Relaxed structures from a DFT study of Sc in place of Al paired with Sc in place of Al at the 180° domain wall on (11-20) in wurtzite AlN

They can include metastable forms and reference structures, such as a clean host or a free molecule. Learned potentials proposed many of the starting structures, and made any amorphous part.

The defect with the wall at one place (Al118N120Sc2), relaxed in r2SCAN+rVV10:
240
Lattice="9.9454 0 0 0 10.7515 0 -0.0003 2.6871 23.3518" pbc="T T T"
N 2.796 2.966 0.82
Al 4.71 2.978 0.825
N 7.767 2.968 0.821
Al 9.681 2.979 0.827
N 0.311 4.739 0.825
Al 2.225 4.728 0.827
N 5.281 4.741 0.821
Al 7.195 4.73 0.826
N 2.796 8.339 0.823
N 7.767 8.344 0.823
Al 4.71 8.352 0.827
Al 9.682 8.353 0.832
N 0.315 10.113 0.836
Al 2.228 10.101 0.833
N 5.279 10.115 0.824
Al 7.193 10.105 0.831
Al 4.697 0.272 2.348
N 0.321 2.055 2.346
Al 2.21 2.058 2.344
N 5.292 2.056 2.348
Al 7.182 2.059 2.343
Al 4.696 5.647 2.345
Al 9.669 5.648 2.345
N 7.779 5.651 2.349
Al 2.21 7.433 2.347
Al 7.182 7.435 2.346
N 2.808 0.274 2.354
N 7.779 0.275 2.352
Al 9.669 0.272 2.351
N 2.807 5.649 2.35
N 0.32 7.431 2.353
N 5.293 7.431 2.351
N 2.802 2.957 3.894
Al 4.698 2.959 3.895
N 7.774 2.958 3.892
Al 9.671 2.959 3.889
N 0.315 4.749 3.896
Al 2.212 4.747 3.896
N 5.288 4.749 3.897
Al 7.184 4.749 3.896
N 2.802 8.332 3.898
Al 4.699 8.334 3.898
N 7.774 8.333 3.897
Al 9.671 8.334 3.897
N 0.316 10.123 3.898
Al 2.212 10.123 3.898
N 5.289 10.124 3.899
Al 7.185 10.123 3.898
N 0.321 2.054 5.428
Al 2.21 2.058 5.444
N 5.291 2.056 5.441
Al 7.18 2.059 5.442
N 2.806 5.649 5.443
Al 4.696 5.648 5.448
Al 9.668 5.649 5.445
N 7.778 5.652 5.442
N 0.321 7.431 5.442
Al 2.21 7.433 5.449
N 5.292 7.432 5.445
Al 7.182 7.436 5.448
N 2.807 11.024 5.444
Al 4.696 11.022 5.449
N 7.779 11.027 5.444
Al 9.669 11.023 5.446
Al 9.678 2.981 6.94
N 2.795 2.965 6.969
Al 4.709 2.977 6.964
N 7.764 2.97 6.96
N 0.31 4.74 6.967
Al 2.224 4.727 6.966
N 5.279 4.741 6.974
Al 7.193 4.731 6.965
N 2.797 8.339 6.974
N 7.767 8.343 6.972
Al 4.711 8.352 6.97
Al 9.681 8.351 6.963
N 0.312 10.111 6.964
Al 2.225 10.101 6.966
N 5.281 10.116 6.975
Al 7.196 10.105 6.968
Al 2.897 2.037 8.601
Al 7.874 2.043 8.591
N 4.808 2.051 8.597
N 9.79 2.05 8.552
Al 0.41 5.661 8.601
N 2.324 5.65 8.602
Al 5.383 5.665 8.608
N 7.298 5.653 8.599
Al 2.899 7.412 8.607
N 4.812 7.426 8.603
Al 7.868 7.416 8.605
N 9.783 7.42 8.591
Al 0.408 11.039 8.592
N 2.324 11.027 8.6
Al 5.384 11.042 8.608
N 7.298 11.033 8.601
Al 0.426 2.95 10.069
N 2.319 2.957 10.131
Al 5.397 2.964 10.114
N 7.278 2.969 10.108
Al 2.908 4.746 10.131
N 4.796 4.747 10.134
Al 7.883 4.748 10.125
N 9.778 4.742 10.134
Al 0.428 8.332 10.106
N 2.318 8.334 10.13
Al 5.396 8.335 10.127
N 7.283 8.337 10.127
Al 2.912 10.119 10.123
N 4.799 10.12 10.131
Al 7.884 10.117 10.121
N 9.772 10.099 10.1
N 9.725 1.978 11.517
Al 7.853 2.041 11.642
Al 0.42 10.988 11.646
Al 2.943 2.054 11.674
N 4.838 2.058 11.673
N 2.322 5.646 11.688
Al 0.421 5.687 11.671
Al 5.394 5.655 11.679
N 7.283 5.657 11.667
Al 2.909 7.441 11.686
N 4.803 7.443 11.685
Al 7.88 7.445 11.679
N 9.778 7.465 11.661
N 2.322 11.019 11.68
Al 5.395 11.009 11.685
N 7.283 11.002 11.682
Sc 0.365 2.958 13.194
N 2.442 2.954 13.242
Al 5.409 2.964 13.23
N 7.335 2.967 13.223
Al 2.938 4.764 13.243
N 4.833 4.764 13.241
Al 7.855 4.798 13.239
N 9.73 4.919 13.245
Al 0.422 8.338 13.223
N 2.319 8.333 13.238
Al 5.393 8.334 13.239
N 7.29 8.331 13.236
Al 2.906 10.125 13.237
N 4.799 10.124 13.239
Al 7.883 10.12 13.236
N 9.783 10.117 13.216
N 9.685 1.916 14.798
Al 7.827 2.028 14.799
Al 2.973 2.051 14.799
N 4.873 2.055 14.798
Al 0.42 5.732 14.799
N 2.327 5.654 14.798
Al 5.394 5.665 14.799
N 7.273 5.671 14.798
Al 2.908 7.451 14.799
N 4.801 7.452 14.799
Al 7.883 7.456 14.799
N 9.779 7.506 14.799
Al 0.424 10.958 14.799
N 2.329 11.019 14.799
Al 5.395 10.998 14.799
N 7.277 10.984 14.799
Sc 0.365 2.958 16.401
N 2.442 2.954 16.355
Al 5.408 2.964 16.366
N 7.334 2.967 16.373
Al 2.938 4.764 16.353
N 4.833 4.764 16.356
Al 7.855 4.797 16.357
N 9.73 4.919 16.352
Al 0.422 8.339 16.374
N 2.319 8.333 16.359
Al 5.393 8.334 16.358
N 7.29 8.331 16.361
Al 2.905 10.125 16.36
N 4.799 10.124 16.359
Al 7.883 10.12 16.361
N 9.783 10.117 16.381
N 2.321 5.647 17.908
Al 0.419 5.686 17.928
Al 5.394 5.654 17.92
N 7.283 5.657 17.928
Al 2.908 7.441 17.913
N 4.803 7.442 17.911
Al 7.879 7.445 17.919
N 9.777 7.464 17.935
N 2.321 11.02 17.917
Al 5.394 11.009 17.914
N 7.283 11.002 17.915
Al 2.941 12.806 17.926
N 4.836 12.809 17.923
Al 0.418 10.987 17.953
Al 7.852 12.793 17.956
N 9.724 12.729 18.079
Al 0.421 2.947 19.523
N 2.322 2.953 19.47
Al 5.393 2.962 19.477
N 7.28 2.964 19.49
Al 2.904 4.748 19.461
Al 7.88 4.75 19.466
N 9.782 4.746 19.465
N 4.8 4.751 19.465
Al 0.425 8.33 19.486
N 2.322 8.33 19.469
Al 5.392 8.333 19.465
N 7.286 8.332 19.472
Al 2.908 10.122 19.469
N 4.803 10.124 19.469
Al 7.881 10.119 19.472
N 9.777 10.102 19.5
Al 0.424 5.644 21.025
N 2.313 5.646 21.014
Al 5.397 5.647 21.019
N 7.287 5.649 21.017
Al 2.912 7.431 21.021
N 4.8 7.431 21.014
Al 7.882 7.433 21.022
N 9.772 7.424 21.025
Al 0.422 11.021 21.036
N 2.313 11.024 21.018
Al 5.397 11.023 21.02
N 7.287 11.026 21.017
Al 2.911 12.808 21.028
N 4.798 12.807 21.021
Al 7.883 12.811 21.035
N 9.771 12.805 21.064
Al 5.381 2.977 22.544
Al 2.898 4.728 22.539
N 4.811 4.74 22.543
Al 7.867 4.728 22.541
N 9.783 4.739 22.549
Al 0.41 8.35 22.545
N 2.325 8.339 22.545
N 7.297 8.342 22.545
Al 5.383 8.352 22.538
Al 2.897 10.101 22.541
N 4.811 10.115 22.544
Al 7.87 10.103 22.542
Al 0.412 2.979 22.566
N 2.327 2.966 22.552
N 7.293 2.968 22.554
N 9.784 10.11 22.556

The defect with the wall at one place (Al118N120Sc2), relaxed in r2SCAN+rVV10:
240
Lattice="9.9454 0 0 0 10.7515 0 -0.0003 2.6871 23.3518" pbc="T T T"
N 2.802 2.97 0.807
Al 4.716 2.978 0.814
N 7.776 2.963 0.806
Al 9.692 2.976 0.798
N 0.31 4.739 0.758
Al 2.226 4.732 0.797
N 5.292 4.739 0.803
Al 7.203 4.725 0.807
N 2.802 8.342 0.805
N 7.776 8.338 0.808
Al 9.691 8.35 0.807
Al 4.717 8.353 0.814
N 0.317 10.108 0.797
Al 2.232 10.104 0.811
N 5.288 10.115 0.809
Al 7.201 10.1 0.812
N 2.817 0.274 2.333
Al 4.705 0.272 2.333
N 7.782 0.27 2.336
Al 9.672 0.269 2.312
N 0.328 2.035 2.306
Al 2.216 2.054 2.327
N 5.301 2.056 2.337
Al 7.188 2.056 2.329
N 7.781 5.646 2.337
Al 9.674 5.639 2.275
N 2.822 5.657 2.314
Al 4.702 5.652 2.32
N 0.322 7.431 2.34
Al 2.217 7.437 2.331
N 5.304 7.435 2.34
Al 7.192 7.435 2.336
N 0.375 4.667 3.723
Al 2.247 4.729 3.848
N 2.817 2.938 3.888
Al 4.705 2.946 3.891
Al 9.681 2.925 3.852
N 7.778 2.956 3.886
N 5.262 4.746 3.879
Al 7.157 4.742 3.88
N 2.817 8.345 3.873
Al 4.706 8.343 3.884
N 7.779 8.334 3.894
Al 9.68 8.375 3.877
Al 2.22 10.133 3.885
N 5.297 10.132 3.891
Al 7.191 10.129 3.892
N 0.322 10.153 3.867
N 0.317 2.053 5.423
Al 2.217 2.057 5.441
N 5.301 2.061 5.445
Al 7.195 2.062 5.443
N 7.658 5.643 5.448
Sc 9.735 5.647 5.401
N 2.766 5.656 5.429
Al 4.692 5.652 5.436
Al 2.246 7.486 5.445
N 5.267 7.452 5.447
Al 7.163 7.453 5.449
N 2.81 11.019 5.442
Al 4.707 11.022 5.445
N 7.781 11.021 5.444
Al 9.678 11.027 5.429
N 0.371 7.608 5.451
N 2.823 2.921 7.005
Al 4.705 2.934 7.005
Al 9.676 2.895 7.005
N 7.772 2.955 7.005
N 0.415 4.605 7.004
Al 2.274 4.716 7.004
N 5.227 4.743 7.005
Al 7.127 4.739 7.005
N 7.774 8.342 7.004
N 2.827 8.359 7.004
Al 4.707 8.353 7.005
Al 9.681 8.421 7.004
Al 2.218 10.144 7.005
N 5.299 10.14 7.004
Al 7.192 10.139 7.005
N 0.321 10.195 7.004
N 0.317 2.053 8.587
Al 2.217 2.057 8.567
N 5.301 2.061 8.565
Al 7.194 2.062 8.566
N 7.658 5.642 8.562
Sc 9.735 5.646 8.608
N 2.766 5.655 8.579
Al 4.692 5.652 8.573
Al 2.246 7.486 8.563
N 5.267 7.452 8.562
Al 7.162 7.452 8.559
N 0.371 7.607 8.558
N 2.81 11.019 8.567
Al 4.707 11.022 8.564
N 7.781 11.021 8.566
Al 9.678 11.027 8.58
N 2.817 2.939 10.121
Al 4.706 2.945 10.12
N 7.779 2.957 10.123
N 5.264 4.745 10.129
Al 7.159 4.743 10.132
N 2.818 8.345 10.135
Al 4.707 8.342 10.127
N 7.779 8.335 10.114
Al 9.681 8.374 10.134
Al 2.221 10.133 10.125
N 5.297 10.131 10.118
Al 7.192 10.13 10.119
N 0.323 10.152 10.141
Al 9.681 2.924 10.159
Al 2.248 4.73 10.162
N 0.376 4.666 10.285
N 0.323 2.039 11.706
Al 2.219 2.055 11.678
N 5.297 2.061 11.675
Al 7.192 2.058 11.675
N 7.778 5.641 11.676
Al 9.679 5.635 11.729
N 2.819 5.652 11.696
Al 4.707 5.65 11.684
N 0.318 7.435 11.671
Al 2.22 7.438 11.672
N 5.3 7.439 11.671
Al 7.196 7.436 11.668
N 2.813 11.02 11.678
Al 4.708 11.022 11.671
N 7.778 11.018 11.675
Al 9.675 11.018 11.692
N 2.813 2.963 13.224
Al 4.703 2.96 13.227
N 7.787 2.961 13.224
Al 9.678 2.958 13.242
Al 2.216 4.747 13.241
N 5.302 4.744 13.227
Al 7.189 4.744 13.234
N 2.813 8.337 13.223
Al 4.703 8.335 13.225
N 7.787 8.335 13.22
Al 9.676 8.332 13.231
N 0.328 10.112 13.231
Al 2.218 10.121 13.228
N 5.299 10.119 13.22
Al 7.188 10.119 13.227
N 0.328 4.742 13.269
Al 2.23 2.04 14.748
Al 7.203 2.038 14.747
Al 2.232 7.417 14.747
N 5.289 7.428 14.749
Al 7.202 7.416 14.745
Al 4.717 11.04 14.745
N 0.316 2.047 14.762
N 5.289 2.051 14.751
N 2.807 5.656 14.76
Al 4.719 5.665 14.75
N 7.773 5.654 14.759
Al 9.687 5.667 14.772
N 0.317 7.427 14.755
N 2.803 11.03 14.751
N 7.775 11.027 14.751
Al 9.69 11.038 14.751
Al 0.418 2.977 16.39
N 2.333 2.967 16.381
Al 5.39 2.975 16.385
N 7.303 2.963 16.38
Al 2.907 4.728 16.389
N 4.821 4.738 16.382
Al 7.872 4.725 16.391
N 9.786 4.736 16.394
N 2.333 8.343 16.379
N 7.304 8.341 16.378
Al 0.419 8.354 16.385
Al 5.39 8.353 16.383
Al 2.905 10.105 16.384
N 4.819 10.116 16.378
Al 7.875 10.103 16.385
N 9.789 10.114 16.382
Al 0.431 5.647 17.909
Al 5.403 5.647 17.906
N 7.292 5.65 17.912
N 2.321 5.65 17.91
Al 2.918 7.434 17.901
N 4.808 7.431 17.906
Al 7.89 7.433 17.902
N 9.779 7.431 17.904
Al 0.431 11.023 17.904
N 2.321 11.026 17.907
Al 5.404 11.022 17.903
N 7.293 11.024 17.908
Al 2.918 12.81 17.904
N 4.807 12.807 17.909
Al 7.89 12.808 17.905
N 9.78 12.806 17.91
Al 0.429 8.334 19.447
Al 0.428 2.958 19.455
N 2.325 2.957 19.455
Al 5.401 2.958 19.456
N 7.298 2.956 19.456
Al 2.915 4.747 19.456
N 4.811 4.748 19.456
Al 7.888 4.746 19.456
N 9.784 4.747 19.456
N 2.326 8.333 19.45
Al 5.402 8.334 19.453
N 7.298 8.332 19.452
Al 2.915 10.124 19.454
N 4.812 10.124 19.455
Al 7.888 10.122 19.454
N 9.785 10.124 19.453
Al 0.431 5.646 21.004
Al 5.404 5.646 21.008
N 7.293 5.648 21.002
N 2.321 5.65 21.002
Al 2.92 7.434 21
N 4.809 7.431 20.999
Al 7.89 7.433 21.002
N 9.779 7.43 20.986
Al 0.432 11.024 21.003
N 2.322 11.027 21
Al 5.404 11.023 21.006
N 7.293 11.024 21.001
Al 2.918 12.811 21.006
N 4.808 12.807 21.003
Al 7.89 12.809 21.007
N 9.779 12.806 21
Al 0.418 2.975 22.521
N 2.333 2.967 22.53
Al 5.389 2.976 22.527
N 7.303 2.962 22.532
Al 2.904 4.729 22.526
N 4.818 4.739 22.533
Al 7.875 4.725 22.524
N 9.788 4.735 22.522
N 2.336 8.346 22.518
N 7.305 8.34 22.527
Al 0.422 8.356 22.498
Al 5.391 8.353 22.522
Al 2.907 10.106 22.523
N 4.821 10.116 22.532
Al 7.875 10.102 22.524
N 9.79 10.115 22.525

The defect with the wall at one place (Al118N120Sc2), relaxed in r2SCAN+rVV10:
240
Lattice="9.9454 0 0 0 10.7515 0 -0.0003 2.6871 23.3518" pbc="T T T"
N 2.795 2.965 0.815
Al 4.709 2.977 0.82
N 7.766 2.967 0.814
Al 9.681 2.978 0.82
N 0.31 4.738 0.817
Al 2.224 4.727 0.821
N 5.28 4.739 0.815
Al 7.194 4.728 0.82
N 2.795 8.343 0.812
N 7.766 8.344 0.809
Al 4.709 8.354 0.816
Al 9.681 8.355 0.812
N 0.308 10.116 0.814
Al 2.223 10.104 0.819
N 5.28 10.117 0.814
Al 7.194 10.105 0.818
N 2.805 0.274 2.344
Al 4.694 0.272 2.338
N 7.777 0.276 2.34
Al 9.667 0.273 2.336
N 0.319 2.055 2.341
Al 2.209 2.058 2.339
N 5.291 2.057 2.344
Al 7.181 2.06 2.337
N 2.806 5.65 2.343
Al 4.695 5.647 2.338
Al 9.668 5.647 2.336
N 7.778 5.651 2.342
N 0.32 7.43 2.329
Al 2.209 7.434 2.334
N 5.291 7.432 2.338
Al 7.18 7.435 2.33
N 2.8 2.955 3.892
Al 4.697 2.959 3.89
N 7.774 2.958 3.888
Al 9.671 2.957 3.886
N 0.313 4.748 3.885
Al 2.21 4.747 3.889
N 5.289 4.749 3.889
Al 7.186 4.749 3.89
N 2.8 8.333 3.886
Al 4.695 8.336 3.883
N 7.772 8.335 3.877
Al 9.67 8.335 3.867
N 0.312 10.124 3.886
Al 2.209 10.122 3.889
N 5.286 10.126 3.89
Al 7.183 10.125 3.887
N 0.319 2.049 5.43
Al 2.209 2.054 5.443
N 5.29 2.056 5.437
Al 7.18 2.061 5.438
N 2.807 5.649 5.433
Al 4.695 5.647 5.439
Al 9.672 5.649 5.436
N 7.779 5.654 5.439
N 0.322 7.434 5.4
Al 2.212 7.435 5.439
N 5.287 7.431 5.426
Al 7.172 7.436 5.423
N 2.8 11.019 5.44
Al 4.689 11.024 5.441
N 7.778 11.029 5.432
Al 9.668 11.02 5.439
Al 9.679 2.979 6.942
N 0.329 4.72 6.937
Al 9.649 8.35 6.9
N 7.734 8.358 6.941
N 2.8 2.957 6.968
Al 4.711 2.975 6.964
N 7.764 2.969 6.96
Al 2.237 4.721 6.954
N 5.275 4.74 6.966
Al 7.19 4.728 6.96
N 2.808 8.333 6.97
Al 4.725 8.356 6.954
N 0.306 10.11 6.974
Al 2.226 10.094 6.97
N 5.269 10.126 6.97
Al 7.182 10.121 6.956
N 9.733 7.335 8.437
Al 2.899 2.044 8.608
N 4.81 2.062 8.606
Al 7.873 2.054 8.601
N 9.789 2.086 8.579
Al 0.411 5.623 8.571
N 2.334 5.646 8.597
N 7.287 5.635 8.604
Al 5.384 5.652 8.609
Al 2.942 7.401 8.597
N 4.854 7.427 8.587
Al 7.84 7.4 8.558
N 2.328 11.028 8.604
N 7.288 11.048 8.585
Al 0.411 11.085 8.589
Al 5.383 11.054 8.602
Al 0.427 2.965 10.12
N 2.317 2.958 10.138
Al 5.398 2.961 10.135
N 7.288 2.96 10.135
Al 2.91 4.744 10.132
N 4.797 4.745 10.139
Al 7.888 4.743 10.131
N 9.78 4.735 10.117
Sc 0.373 8.338 10.079
N 2.442 8.329 10.138
Al 5.415 8.342 10.123
N 7.332 8.348 10.118
Al 2.942 10.135 10.136
N 4.83 10.136 10.139
Al 7.858 10.173 10.131
N 9.727 10.293 10.142
Al 2.91 2.073 11.698
N 4.803 2.076 11.695
Al 7.884 2.079 11.697
N 9.78 2.13 11.695
Al 0.425 5.584 11.696
N 2.33 5.641 11.694
Al 5.397 5.623 11.698
N 7.279 5.609 11.695
N 9.688 7.294 11.687
Al 2.974 7.425 11.696
N 4.875 7.432 11.693
Al 7.829 7.404 11.693
N 2.328 11.027 11.693
Al 5.395 11.04 11.697
N 7.274 11.046 11.693
Al 0.421 11.107 11.696
Al 2.939 10.139 13.249
N 9.731 10.294 13.247
Al 0.422 2.963 13.27
N 2.32 2.957 13.256
Al 5.394 2.958 13.255
N 7.291 2.955 13.258
Al 2.906 4.749 13.257
N 4.8 4.748 13.256
Al 7.884 4.745 13.258
N 9.784 4.741 13.277
Sc 0.366 8.334 13.294
N 2.443 8.329 13.251
Al 5.409 8.339 13.261
N 7.336 8.343 13.268
N 4.834 10.139 13.252
Al 7.855 10.174 13.252
Al 2.909 2.065 14.809
N 4.803 2.067 14.808
Al 7.88 2.069 14.816
N 9.777 2.088 14.831
Al 0.419 5.611 14.849
N 2.322 5.644 14.813
Al 5.395 5.633 14.811
N 7.283 5.626 14.811
Al 2.942 7.43 14.821
N 4.838 7.433 14.818
N 2.321 11.022 14.804
Al 5.395 11.03 14.816
N 7.283 11.033 14.824
Al 0.42 11.062 14.823
Al 7.853 7.417 14.851
N 9.725 7.354 14.973
Al 0.425 2.953 16.384
N 2.322 2.955 16.364
Al 5.392 2.957 16.363
N 7.287 2.956 16.367
Al 2.908 4.747 16.367
N 4.803 4.747 16.365
Al 7.881 4.743 16.369
N 9.777 4.726 16.395
Al 0.421 8.323 16.419
N 2.322 8.33 16.365
Al 5.393 8.337 16.375
N 7.281 8.341 16.384
Al 2.904 10.125 16.359
N 4.8 10.126 16.36
Al 7.88 10.126 16.363
N 9.782 10.121 16.36
Al 0.418 5.643 17.929
N 2.316 5.645 17.916
Al 5.393 5.645 17.914
N 7.291 5.647 17.915
Al 2.907 7.435 17.921
N 4.802 7.435 17.918
Al 7.88 7.438 17.927
Al 0.42 11.017 17.919
N 2.317 11.019 17.911
Al 5.393 11.02 17.912
N 7.291 11.02 17.915
Al 2.908 12.81 17.914
N 4.804 12.81 17.912
Al 7.878 12.811 17.915
N 9.776 12.803 17.923
N 9.776 7.433 17.959
Al 0.42 2.955 19.466
N 2.318 2.956 19.463
Al 5.394 2.957 19.46
N 7.29 2.957 19.464
Al 2.907 4.747 19.462
N 4.804 4.748 19.463
Al 7.88 4.747 19.463
N 9.776 4.744 19.474
Al 0.423 8.334 19.487
N 2.32 8.333 19.469
Al 5.392 8.333 19.465
N 7.287 8.334 19.472
Al 2.908 10.123 19.461
N 4.804 10.124 19.461
Al 7.879 10.123 19.462
N 9.777 10.123 19.468
Al 0.423 5.646 21.021
N 2.313 5.649 21.011
Al 5.396 5.647 21.015
N 7.285 5.649 21.011
Al 2.911 7.433 21.019
N 4.799 7.431 21.013
Al 7.882 7.433 21.021
N 9.771 7.429 21.026
Al 0.424 11.024 21.016
N 2.313 11.025 21.009
Al 5.396 11.023 21.013
N 7.285 11.026 21.009
Al 2.91 12.809 21.015
N 4.799 12.807 21.009
Al 7.882 12.809 21.015
N 9.772 12.806 21.014
Al 0.41 2.977 22.534
N 2.324 2.965 22.538
Al 5.382 2.977 22.532
N 7.295 2.966 22.538
Al 2.896 4.727 22.534
N 4.81 4.739 22.539
Al 7.868 4.727 22.534
N 9.783 4.737 22.542
N 2.325 8.342 22.541
N 7.295 8.342 22.542
Al 0.41 8.353 22.541
Al 5.382 8.353 22.535
Al 2.896 10.104 22.532
N 4.81 10.115 22.536
Al 7.868 10.104 22.53
N 9.782 10.114 22.536

The defect with the wall at one place (Al118N120Sc2), relaxed in r2SCAN+rVV10:
240
Lattice="9.9454 0 0 0 10.7515 0 -0.0003 2.6871 23.3518" pbc="T T T"
N 2.797 2.966 0.814
Al 4.711 2.977 0.82
N 7.768 2.967 0.814
Al 9.683 2.977 0.819
N 0.312 4.737 0.815
Al 2.226 4.727 0.82
N 5.282 4.739 0.816
Al 7.196 4.728 0.82
N 2.798 8.343 0.811
N 7.768 8.343 0.81
Al 4.711 8.354 0.818
Al 9.683 8.355 0.81
N 0.311 10.115 0.812
Al 2.225 10.105 0.819
N 5.282 10.116 0.814
Al 7.196 10.105 0.817
N 2.808 0.274 2.342
Al 4.697 0.272 2.338
N 7.78 0.275 2.339
Al 9.67 0.273 2.333
N 0.322 2.055 2.339
Al 2.211 2.058 2.337
N 5.294 2.056 2.344
Al 7.183 2.059 2.337
N 2.809 5.649 2.342
Al 4.698 5.647 2.339
Al 9.671 5.647 2.333
N 7.781 5.65 2.342
N 0.323 7.43 2.324
Al 2.213 7.434 2.332
N 5.294 7.432 2.34
Al 7.182 7.434 2.331
N 2.804 2.956 3.889
Al 4.701 2.957 3.893
N 7.776 2.957 3.888
Al 9.674 2.955 3.886
N 0.319 4.744 3.879
Al 2.215 4.747 3.889
N 5.292 4.748 3.89
Al 7.189 4.748 3.89
N 2.809 8.334 3.881
Al 4.703 8.334 3.889
N 7.775 8.335 3.879
Al 9.672 8.334 3.862
N 0.318 10.123 3.882
Al 2.216 10.123 3.89
N 5.29 10.125 3.89
Al 7.186 10.125 3.886
N 0.318 2.051 5.428
Al 2.215 2.057 5.436
N 5.29 2.06 5.441
Al 7.186 2.06 5.434
N 2.806 5.644 5.437
Al 4.702 5.646 5.438
N 7.781 5.647 5.437
Al 9.68 5.645 5.422
N 0.323 7.435 5.387
Al 2.219 7.436 5.426
N 5.294 7.436 5.438
Al 7.188 7.436 5.426
N 2.801 11.018 5.441
Al 4.698 11.021 5.438
N 7.778 11.021 5.433
Al 9.675 11.017 5.429
Al 9.674 8.328 6.926
N 2.812 2.956 6.984
Al 4.698 2.962 6.993
N 7.778 2.964 6.982
Al 9.669 2.954 6.971
N 0.327 4.719 6.954
Al 2.215 4.739 6.986
N 5.298 4.747 6.989
Al 7.186 4.748 6.987
N 2.823 8.339 6.973
Al 4.708 8.337 6.991
N 7.784 8.34 6.973
N 0.317 10.121 6.993
Al 2.214 10.121 6.999
N 5.293 10.123 6.988
Al 7.179 10.125 6.981
N 0.353 7.343 8.351
Al 2.231 2.041 8.513
N 0.318 2.077 8.499
N 5.274 2.062 8.526
Al 7.184 2.058 8.509
N 2.814 5.637 8.513
N 7.772 5.649 8.518
Al 9.687 5.621 8.476
Al 4.725 5.663 8.521
Al 2.249 7.399 8.485
N 5.306 7.433 8.524
Al 7.215 7.417 8.501
N 2.803 11.027 8.526
Al 4.717 11.045 8.517
N 7.741 11.046 8.497
Al 9.657 11.089 8.493
Al 0.415 2.979 10.147
N 9.791 4.732 10.135
Sc 0.256 8.347 10.105
N 2.379 8.321 10.128
N 7.372 8.359 10.144
N 2.329 2.961 10.153
Al 5.382 2.98 10.165
N 7.296 2.967 10.153
Al 2.901 4.725 10.156
N 4.813 4.742 10.159
Al 7.875 4.729 10.16
Al 5.408 8.361 10.155
Al 2.905 10.101 10.162
N 4.833 10.124 10.159
Al 7.84 10.18 10.163
N 9.737 10.307 10.169
Al 2.91 2.07 11.691
N 4.795 2.073 11.698
Al 7.885 2.083 11.694
N 9.775 2.129 11.702
Al 0.427 5.581 11.697
N 2.324 5.642 11.693
Al 5.391 5.629 11.694
N 7.267 5.615 11.699
N 9.675 7.278 11.723
Al 2.95 7.427 11.671
N 4.855 7.434 11.688
Al 7.825 7.401 11.713
N 2.324 11.028 11.696
Al 5.386 11.043 11.693
Al 0.425 11.113 11.699
N 7.261 11.057 11.7
N 2.444 8.328 13.245
N 9.725 10.295 13.249
Al 0.421 2.963 13.275
N 2.319 2.955 13.255
Al 5.39 2.96 13.257
N 7.287 2.957 13.259
Al 2.903 4.749 13.257
Al 7.882 4.745 13.261
N 9.78 4.738 13.28
N 4.796 4.751 13.256
Sc 0.369 8.336 13.304
Al 5.394 8.341 13.263
N 7.32 8.347 13.274
Al 2.935 10.139 13.252
N 4.829 10.143 13.254
Al 7.849 10.175 13.256
Al 2.906 2.066 14.809
N 4.8 2.068 14.809
Al 7.877 2.071 14.816
N 9.774 2.088 14.834
Al 0.415 5.612 14.85
N 2.318 5.644 14.812
Al 5.391 5.634 14.811
N 7.28 5.628 14.813
Al 2.938 7.429 14.818
N 4.832 7.433 14.82
N 2.317 11.022 14.805
Al 5.391 11.031 14.818
N 7.279 11.035 14.827
Al 0.415 11.061 14.825
Al 7.848 7.42 14.854
N 9.72 7.355 14.977
Al 0.422 2.954 16.385
N 2.319 2.955 16.365
Al 5.389 2.958 16.364
N 7.284 2.958 16.369
Al 2.905 4.747 16.366
N 4.8 4.748 16.365
Al 7.879 4.744 16.37
N 9.774 4.727 16.396
Al 0.418 8.323 16.422
N 2.319 8.33 16.363
Al 5.39 8.338 16.375
N 7.277 8.342 16.387
Al 2.901 10.125 16.359
N 4.796 10.127 16.361
Al 7.877 10.127 16.366
N 9.779 10.122 16.362
Al 0.416 5.643 17.93
N 2.315 5.646 17.915
Al 5.391 5.646 17.914
N 7.289 5.648 17.916
Al 2.905 7.435 17.92
N 4.799 7.436 17.919
Al 7.878 7.438 17.928
Al 0.418 11.017 17.92
N 2.315 11.02 17.912
Al 5.391 11.021 17.913
N 7.289 11.021 17.916
Al 2.907 12.81 17.914
N 4.802 12.811 17.913
Al 7.877 12.812 17.916
N 9.774 12.803 17.924
N 9.774 7.434 17.962
Al 0.42 2.955 19.467
N 2.317 2.956 19.463
Al 5.393 2.958 19.461
N 7.289 2.958 19.464
Al 2.906 4.747 19.462
N 4.803 4.748 19.463
Al 7.879 4.748 19.464
N 9.775 4.744 19.474
Al 0.422 8.335 19.488
N 2.319 8.334 19.469
Al 5.391 8.334 19.466
N 7.286 8.334 19.474
Al 2.907 10.124 19.461
N 4.803 10.125 19.462
Al 7.878 10.123 19.463
N 9.775 10.123 19.468
Al 0.423 5.646 21.021
N 2.313 5.649 21.011
Al 5.396 5.647 21.015
N 7.285 5.649 21.012
Al 2.911 7.433 21.019
N 4.799 7.431 21.013
Al 7.882 7.433 21.021
N 9.771 7.429 21.026
Al 0.424 11.024 21.016
N 2.313 11.026 21.009
Al 5.396 11.024 21.014
N 7.285 11.026 21.01
Al 2.91 12.81 21.014
N 4.8 12.808 21.009
Al 7.882 12.81 21.015
N 9.772 12.806 21.014
Al 0.411 2.977 22.534
N 2.326 2.966 22.538
Al 5.383 2.977 22.533
N 7.296 2.966 22.538
Al 2.898 4.728 22.534
N 4.811 4.739 22.539
Al 7.869 4.727 22.534
N 9.783 4.737 22.541
N 2.326 8.342 22.541
N 7.296 8.342 22.542
Al 0.412 8.354 22.54
Al 5.383 8.353 22.535
Al 2.898 10.104 22.531
N 4.812 10.115 22.537
Al 7.868 10.104 22.531
N 9.782 10.114 22.534
